Relaxed structures from a DFT study of As on Ga's site at the Ga core of the 30° Shockley partial in GaAs (F-43m)

They can include metastable forms and reference structures, such as a clean host or a free molecule. Learned potentials proposed many of the starting structures, and made any amorphous part.

The defect in the dipole's cell (As289Ga287), relaxed in r2SCAN:
576
Lattice="21.4436 -19.6645 0.9696 20.3312 19.6645 -0.8532 0 0 16.0337" pbc="T T T"
As 12.495 9.419 -0.37
Ga 28.724 10.218 -0.283
As 17.196 6.136 -0.185
As 24.151 6.119 -0.154
Ga 19.518 6.941 -0.151
Ga 26.457 6.932 -0.206
As 19.492 9.395 -0.156
As 26.427 9.384 -0.205
Ga 14.833 10.215 -0.227
Ga 21.809 10.206 -0.151
As 14.872 12.679 -0.188
Ga 17.261 3.685 -0.123
As 21.812 12.661 -0.11
Ga 17.207 13.488 -0.113
Ga 24.122 13.477 -0.141
As 24.149 15.932 -0.064
Ga 15.214 0.417 0.047
As 17.305 15.944 -0.004
Ga 19.626 16.782 0
As 12.97 -0.455 0.139
Ga 12.987 -2.917 0.287
Ga 31.528 -6.035 0.425
Ga 10.73 -6.308 0.473
As 10.759 -3.898 0.48
As 8.394 -7.012 0.602
Ga 6.109 -2.9 0.727
As 6.149 -0.426 0.865
Ga 3.914 0.447 0.975
As 34.013 -2.86 1.091
As 41.248 -0.419 1.117
Ga 38.965 0.43 1.186
As 4.227 2.889 1.208
As 34.267 -0.337 1.325
Ga 6.588 3.694 1.269
As 6.642 6.152 1.365
Ga 34.497 3.738 1.515
As 34.528 6.181 1.541
Ga 8.988 6.946 1.55
Ga 11.332 10.302 1.594
As 11.429 2.814 1.68
As 32.208 2.956 1.668
As 13.69 6.139 1.715
Ga 29.908 6.987 1.673
As 29.891 9.428 1.698
As 9.588 -0.622 1.766
Ga 13.743 3.682 1.793
Ga 27.679 3.671 1.839
As 27.621 6.128 1.788
Ga 16.019 6.95 1.805
As 16.004 9.406 1.792
As 22.963 9.387 1.848
Ga 18.331 10.212 1.847
Ga 25.273 10.199 1.809
As 25.266 12.651 1.844
As 30.052 -0.424 1.916
As 18.431 2.859 1.905
As 25.38 2.851 1.9
Ga 20.744 3.671 1.913
As 20.68 6.123 1.861
Ga 22.993 6.934 1.852
As 18.352 12.669 1.894
Ga 20.672 13.489 1.909
As 23.213 -0.422 2.034
Ga 25.516 0.397 1.989
As 20.736 15.945 2.004
Ga 23.047 16.776 1.974
As 16.274 -0.414 2.108
Ga 11.769 0.4 2.073
Ga 18.572 0.41 2.061
As 18.74 -16.775 2.219
Ga 21.052 -15.952 2.183
As 21.028 -3.687 2.181
As 28.03 -3.683 2.243
Ga 16.404 -2.867 2.212
Ga 23.339 -2.873 2.176
Ga 30.359 -2.857 2.165
As 21.108 -13.499 2.255
Ga 16.498 -12.673 2.318
Ga 23.427 -12.683 2.262
As 16.498 -10.223 2.338
As 23.444 -10.228 2.285
Ga 18.806 -9.407 2.291
Ga 25.768 -9.415 2.323
As 18.781 -6.955 2.271
As 25.753 -6.96 2.293
Ga 21.092 -6.139 2.25
As 14.113 -3.705 2.306
Ga 14.152 -6.16 2.353
Ga 28.076 -6.135 2.354
Ga 9.56 -3.01 2.411
Ga 32.182 0.61 2.388
As 30.455 -10.241 2.469
Ga 11.875 -9.446 2.47
As 11.86 -7.003 2.499
As 32.788 -6.875 2.477
Ga 7.237 -6.204 2.621
As 7.257 -3.758 2.677
Ga 35.154 -6.134 2.766
Ga 7.503 0.418 2.751
As 35.444 -3.684 2.993
Ga 37.739 -2.865 3.034
As 2.85 -0.423 2.987
Ga 0.57 0.427 3.054
As 37.848 -0.414 3.187
Ga 35.567 0.387 3.308
As 7.801 2.832 3.261
As 35.636 2.87 3.477
Ga 10.173 3.595 3.606
As 10.167 6.081 3.587
Ga 33.378 6.981 3.565
As 12.493 9.428 3.631
Ga 31.09 3.824 3.679
As 31.053 6.242 3.675
Ga 12.492 6.95 3.689
Ga 28.737 10.218 3.722
As 28.844 2.848 3.826
As 14.925 2.859 3.84
As 17.189 6.13 3.826
Ga 26.465 6.943 3.797
As 26.432 9.395 3.801
Ga 14.829 10.227 3.784
As 14.855 12.69 3.821
Ga 28.921 0.364 3.945
As 21.915 2.853 3.926
Ga 17.252 3.676 3.89
Ga 24.219 3.667 3.899
As 24.159 6.122 3.852
Ga 19.513 6.939 3.859
As 19.492 9.394 3.853
Ga 21.81 10.209 3.858
As 21.824 12.666 3.9
Ga 17.195 13.485 3.904
Ga 24.137 13.487 3.868
As 24.195 15.947 3.948
As 26.629 -0.427 4.033
Ga 22.057 0.402 4.029
As 19.762 -0.416 4.055
Ga 15.054 0.414 4.081
As 17.333 15.935 4.067
Ga 19.636 16.778 4.051
As 22.193 -16.777 4.182
Ga 17.597 -15.955 4.247
Ga 24.521 -15.947 4.189
As 17.569 -3.69 4.212
As 24.52 -3.692 4.2
Ga 19.869 -2.868 4.175
Ga 26.842 -2.872 4.217
As 12.731 -0.434 4.196
As 17.644 -13.499 4.306
As 24.589 -13.492 4.269
Ga 19.953 -12.679 4.269
Ga 26.921 -12.677 4.328
As 19.963 -10.224 4.292
As 26.954 -10.216 4.341
Ga 22.279 -9.409 4.286
As 15.323 -6.967 4.341
As 22.257 -6.955 4.263
Ga 17.625 -6.142 4.276
Ga 24.577 -6.144 4.281
As 31.697 -3.564 4.302
Ga 12.937 -2.884 4.298
As 13.048 -10.247 4.441
Ga 15.346 -9.415 4.353
Ga 29.289 -9.393 4.444
As 29.305 -6.92 4.382
Ga 10.67 -6.145 4.49
Ga 31.643 -6.043 4.466
As 10.637 -3.664 4.503
As 8.385 -6.998 4.61
Ga 6.18 -2.901 4.732
As 6.427 -0.437 4.823
Ga 34.078 -2.841 4.878
Ga 4.104 0.42 4.949
Ga 32.265 0.637 4.87
As 41.187 -0.42 5.154
Ga 38.906 0.429 5.24
As 4.256 2.878 5.208
As 34.396 -0.426 5.302
Ga 6.603 3.683 5.262
As 6.651 6.144 5.362
Ga 34.515 3.752 5.5
As 32.234 2.966 5.635
As 34.535 6.192 5.551
Ga 8.99 6.94 5.551
Ga 11.33 10.269 5.612
As 11.386 2.79 5.711
As 13.676 6.124 5.726
Ga 29.905 6.991 5.706
As 29.89 9.43 5.715
Ga 13.722 3.659 5.809
Ga 27.673 3.674 5.814
As 27.618 6.131 5.793
Ga 16.009 6.942 5.815
As 15.999 9.401 5.799
Ga 25.271 10.194 5.818
As 30.24 -0.355 5.923
As 18.435 2.861 5.91
As 25.375 2.852 5.907
Ga 20.747 3.672 5.919
As 20.681 6.124 5.868
Ga 22.994 6.933 5.856
As 22.961 9.386 5.857
Ga 18.329 10.206 5.858
As 25.26 12.644 5.86
As 18.35 12.661 5.904
Ga 20.672 13.483 5.916
Ga 18.588 0.411 6.031
Ga 25.483 0.398 6.024
As 20.76 15.938 6.026
Ga 23.065 16.782 5.981
As 16.298 -0.419 6.053
As 23.19 -0.423 6.058
As 18.733 -16.775 6.24
Ga 21.047 -15.947 6.2
As 21.03 -3.686 6.193
As 28.087 -3.656 6.245
Ga 16.401 -2.872 6.202
Ga 23.342 -2.874 6.183
Ga 30.427 -2.789 6.242
As 21.108 -13.494 6.266
Ga 16.504 -12.666 6.326
Ga 23.427 -12.671 6.271
As 23.452 -10.216 6.293
Ga 18.808 -9.404 6.302
Ga 25.779 -9.401 6.333
As 18.781 -6.952 6.285
As 25.776 -6.943 6.298
Ga 14.156 -6.164 6.345
Ga 21.091 -6.138 6.261
As 14.113 -3.711 6.282
Ga 11.626 0.388 6.27
As 16.501 -10.217 6.351
Ga 11.874 -9.45 6.444
As 11.863 -7.008 6.439
Ga 28.107 -6.116 6.358
As 30.453 -10.249 6.477
As 32.791 -6.92 6.524
Ga 7.231 -6.216 6.641
Ga 9.527 -3.009 6.63
As 7.231 -3.776 6.726
Ga 35.132 -6.143 6.79
As 35.191 -3.686 6.918
As 2.89 -0.415 6.929
Ga 37.545 -2.874 6.999
Ga 0.603 0.426 7.014
Ga 7.358 0.437 6.954
As 37.722 -0.413 7.223
As 9.521 -0.615 7.259
As 7.762 2.857 7.289
Ga 35.424 0.446 7.361
As 35.606 2.903 7.495
Ga 10.151 3.61 7.628
As 10.156 6.09 7.599
Ga 33.37 6.99 7.573
As 12.493 9.416 7.647
Ga 31.086 3.717 7.672
As 31.07 6.171 7.677
Ga 12.489 6.943 7.701
Ga 28.725 10.216 7.732
As 14.947 2.858 7.846
As 28.812 2.879 7.826
As 17.194 6.139 7.835
Ga 26.458 6.931 7.806
As 26.428 9.383 7.809
Ga 14.828 10.223 7.792
As 14.854 12.685 7.831
Ga 28.997 0.435 7.89
As 21.909 2.852 7.934
Ga 17.259 3.687 7.895
Ga 24.215 3.668 7.905
As 24.151 6.12 7.861
Ga 19.517 6.942 7.868
As 19.491 9.395 7.866
Ga 21.808 10.204 7.869
As 21.81 12.658 7.914
Ga 17.187 13.491 7.906
Ga 24.12 13.474 7.879
As 26.695 -0.411 8.01
Ga 22.017 0.4 8.043
As 17.252 15.946 8.019
As 24.157 15.928 7.968
Ga 19.588 16.78 8.029
As 19.715 -0.414 8.069
Ga 15.214 0.418 8.063
As 22.203 -16.779 8.185
Ga 24.531 -15.95 8.189
As 17.546 -3.686 8.218
As 24.536 -3.683 8.198
Ga 19.846 -2.866 8.176
Ga 26.862 -2.86 8.211
As 12.971 -0.455 8.156
Ga 17.585 -15.955 8.262
As 17.64 -13.499 8.317
As 24.592 -13.496 8.269
Ga 19.951 -12.68 8.279
Ga 26.926 -12.689 8.33
As 19.967 -10.224 8.3
As 26.952 -10.226 8.348
Ga 22.283 -9.407 8.294
As 22.267 -6.952 8.268
Ga 17.61 -6.139 8.285
Ga 24.588 -6.137 8.284
Ga 12.987 -2.917 8.303
Ga 15.333 -9.413 8.362
As 15.306 -6.961 8.352
As 29.292 -6.93 8.397
As 31.645 -3.579 8.368
As 13.025 -10.225 8.45
Ga 29.285 -9.403 8.454
Ga 10.731 -6.309 8.49
Ga 31.622 -6.059 8.489
As 10.761 -3.899 8.496
As 8.395 -7.014 8.617
Ga 6.115 -2.901 8.752
Ga 33.996 -2.813 8.917
As 6.152 -0.426 8.885
Ga 3.916 0.446 8.996
As 41.233 -0.421 9.133
Ga 38.941 0.411 9.201
As 4.228 2.888 9.227
As 34.169 -0.369 9.316
Ga 6.587 3.691 9.286
As 6.639 6.148 9.383
Ga 34.487 3.744 9.532
As 34.524 6.186 9.558
Ga 8.983 6.936 9.567
Ga 11.325 10.261 9.624
As 11.429 2.813 9.697
As 32.189 2.986 9.692
As 13.689 6.137 9.732
Ga 29.908 6.988 9.688
As 29.891 9.428 9.713
As 9.591 -0.623 9.785
Ga 13.744 3.68 9.809
As 27.62 6.131 9.802
Ga 16.016 6.955 9.825
As 15.997 9.414 9.813
Ga 25.275 10.196 9.825
As 30.035 -0.405 9.949
As 18.431 2.859 9.921
As 25.376 2.855 9.912
Ga 20.745 3.67 9.93
Ga 27.674 3.676 9.852
As 20.681 6.122 9.878
Ga 22.994 6.932 9.868
As 22.965 9.385 9.866
Ga 18.325 10.217 9.866
As 25.269 12.648 9.861
As 18.337 12.674 9.914
Ga 20.66 13.488 9.927
As 23.204 -0.42 10.042
Ga 25.505 0.403 9.998
As 20.711 15.943 10.024
Ga 23.03 16.775 9.993
As 16.274 -0.413 10.124
Ga 11.771 0.399 10.09
Ga 18.572 0.41 10.076
As 18.734 -16.789 10.24
Ga 21.046 -15.956 10.203
As 21.015 -3.688 10.183
Ga 16.403 -2.866 10.227
Ga 23.32 -2.872 10.166
As 21.107 -13.502 10.272
Ga 16.495 -12.671 10.334
Ga 23.427 -12.683 10.278
As 23.446 -10.228 10.301
Ga 18.804 -9.407 10.305
Ga 25.771 -9.413 10.34
As 18.779 -6.955 10.284
As 25.759 -6.957 10.306
Ga 21.088 -6.14 10.26
As 14.113 -3.705 10.323
As 28.032 -3.677 10.264
Ga 30.357 -2.82 10.287
As 16.497 -10.221 10.354
Ga 14.152 -6.159 10.369
Ga 28.084 -6.132 10.372
Ga 9.566 -3.012 10.43
Ga 32.165 0.645 10.396
As 30.447 -10.253 10.49
Ga 11.875 -9.445 10.487
As 11.86 -7.002 10.516
As 32.786 -6.929 10.536
Ga 7.24 -6.206 10.638
As 7.265 -3.761 10.697
Ga 35.124 -6.142 10.794
Ga 7.505 0.416 10.769
As 35.165 -3.686 10.937
Ga 37.531 -2.891 11.002
As 2.843 -0.424 11.002
Ga 0.56 0.421 11.066
As 37.79 -0.437 11.187
Ga 35.505 0.363 11.282
As 7.801 2.83 11.278
As 35.615 2.852 11.487
Ga 10.174 3.592 11.623
As 10.165 6.076 11.605
Ga 33.375 6.983 11.583
Ga 31.076 3.838 11.703
As 31.048 6.253 11.697
Ga 12.494 6.937 11.71
As 12.492 9.411 11.658
Ga 28.739 10.216 11.74
As 28.829 2.86 11.843
As 17.19 6.129 11.842
Ga 26.465 6.943 11.815
As 26.434 9.394 11.818
Ga 14.819 10.235 11.808
As 14.926 2.858 11.857
As 21.915 2.852 11.942
Ga 17.253 3.674 11.906
Ga 24.219 3.667 11.916
As 24.16 6.121 11.869
Ga 19.514 6.939 11.876
As 19.493 9.394 11.868
Ga 21.811 10.208 11.874
As 14.832 12.707 11.855
As 21.823 12.665 11.913
Ga 17.173 13.494 11.924
Ga 24.137 13.485 11.882
As 26.601 -0.423 12.041
Ga 22.055 0.401 12.044
Ga 28.887 0.381 11.967
As 17.219 15.949 12.044
As 24.194 15.944 11.958
Ga 19.558 16.776 12.042
As 19.761 -0.418 12.07
Ga 15.057 0.413 12.099
As 22.189 -16.783 12.199
Ga 24.517 -15.951 12.207
As 17.569 -3.691 12.227
As 24.464 -3.701 12.19
Ga 19.868 -2.869 12.187
Ga 26.76 -2.872 12.195
As 12.733 -0.434 12.214
Ga 17.576 -15.965 12.258
As 17.635 -13.508 12.321
As 24.584 -13.497 12.286
Ga 19.945 -12.686 12.283
Ga 26.916 -12.684 12.345
As 19.956 -10.231 12.307
Ga 22.271 -9.416 12.3
As 22.246 -6.963 12.275
Ga 24.563 -6.152 12.289
Ga 17.625 -6.143 12.292
Ga 12.942 -2.883 12.317
As 26.945 -10.224 12.359
Ga 15.345 -9.415 12.37
As 15.323 -6.966 12.358
As 29.286 -6.933 12.406
As 31.604 -3.577 12.38
As 13.047 -10.246 12.459
Ga 29.279 -9.404 12.466
Ga 10.672 -6.145 12.508
Ga 31.616 -6.057 12.493
As 10.642 -3.665 12.522
As 8.387 -6.999 12.627
Ga 6.18 -2.902 12.745
As 6.425 -0.438 12.839
Ga 33.967 -2.827 12.95
Ga 32.224 0.63 12.883
Ga 4.1 0.418 12.962
As 41.166 -0.424 13.16
Ga 38.883 0.417 13.229
As 4.254 2.874 13.223
As 34.363 -0.421 13.317
Ga 6.601 3.679 13.278
As 6.647 6.139 13.379
Ga 34.5 3.742 13.507
As 34.53 6.183 13.566
Ga 8.987 6.934 13.568
Ga 11.323 10.262 13.63
As 11.387 2.79 13.729
As 32.216 2.96 13.653
As 13.677 6.12 13.747
Ga 29.904 6.994 13.73
As 29.89 9.433 13.736
Ga 13.724 3.656 13.828
Ga 27.668 3.679 13.836
As 27.616 6.134 13.814
Ga 16.01 6.94 13.83
As 16 9.4 13.812
Ga 25.272 10.193 13.835
As 30.191 -0.38 13.922
As 18.437 2.859 13.927
As 25.372 2.851 13.926
Ga 20.749 3.67 13.937
As 20.682 6.122 13.884
Ga 22.995 6.932 13.874
As 22.963 9.384 13.873
Ga 18.329 10.208 13.87
As 25.261 12.644 13.874
As 18.352 12.666 13.91
Ga 20.673 13.486 13.926
Ga 18.591 0.409 14.049
Ga 25.475 0.397 14.045
As 20.738 15.942 14.006
Ga 23.051 16.783 13.978
As 16.3 -0.42 14.071
As 23.184 -0.425 14.077
As 18.719 -16.786 14.247
Ga 21.035 -15.956 14.212
As 21.021 -3.69 14.209
As 27.922 -3.686 14.214
Ga 16.407 -2.872 14.221
Ga 23.329 -2.875 14.198
Ga 30.202 -2.833 14.229
As 21.097 -13.503 14.281
Ga 16.498 -12.671 14.34
Ga 23.416 -12.682 14.288
As 23.435 -10.229 14.308
Ga 18.805 -9.408 14.318
Ga 25.759 -9.418 14.349
As 18.778 -6.956 14.301
As 25.741 -6.965 14.31
Ga 21.088 -6.142 14.277
As 14.117 -3.711 14.301
Ga 11.627 0.388 14.287
As 16.497 -10.222 14.367
Ga 14.158 -6.164 14.364
Ga 28.061 -6.138 14.37
As 30.445 -10.257 14.497
Ga 11.875 -9.45 14.463
As 11.864 -7.008 14.457
As 32.766 -6.93 14.549
Ga 9.527 -3.009 14.645
Ga 7.231 -6.217 14.656
As 7.231 -3.776 14.739
Ga 35.099 -6.15 14.842
As 2.883 -0.415 14.94
As 35.172 -3.66 14.993
Ga 0.595 0.424 15.021
Ga 7.357 0.438 14.969
Ga 37.545 -2.858 15.053
As 37.742 -0.406 15.244
As 9.52 -0.615 15.274
Ga 35.454 0.442 15.343
As 7.762 2.857 15.306
As 35.603 2.898 15.504
Ga 10.151 3.611 15.646
As 10.156 6.09 15.616
Ga 33.37 6.986 15.59
Ga 31.087 3.712 15.694
As 31.071 6.167 15.699
Ga 12.489 6.945 15.72
As 28.811 2.878 15.845
Ga 28.996 0.433 15.903
As 14.948 2.857 15.864
Ga 24.217 3.666 15.927
As 26.693 -0.415 16.029
As 21.911 2.85 15.955
As 19.718 -0.416 16.09
Ga 22.021 0.397 16.067
As 22.197 -16.783 16.196
Ga 24.525 -15.957 16.203
As 17.552 -3.687 16.24
As 24.509 -3.689 16.223
As 31.46 -3.607 16.182
Ga 19.855 -2.868 16.202
Ga 26.825 -2.866 16.235
Ga 17.582 -15.958 16.271
As 17.637 -13.502 16.331
As 24.582 -13.505 16.285
Ga 19.948 -12.683 16.295
Ga 26.914 -12.703 16.347
As 19.962 -10.228 16.317
Ga 22.277 -9.411 16.312
As 22.258 -6.957 16.288
Ga 17.613 -6.141 16.304
Ga 24.577 -6.143 16.304
As 26.932 -10.245 16.363
Ga 15.334 -9.415 16.38
As 15.307 -6.963 16.37
As 29.242 -6.967 16.407
As 13.026 -10.228 16.468
Ga 29.258 -9.426 16.471
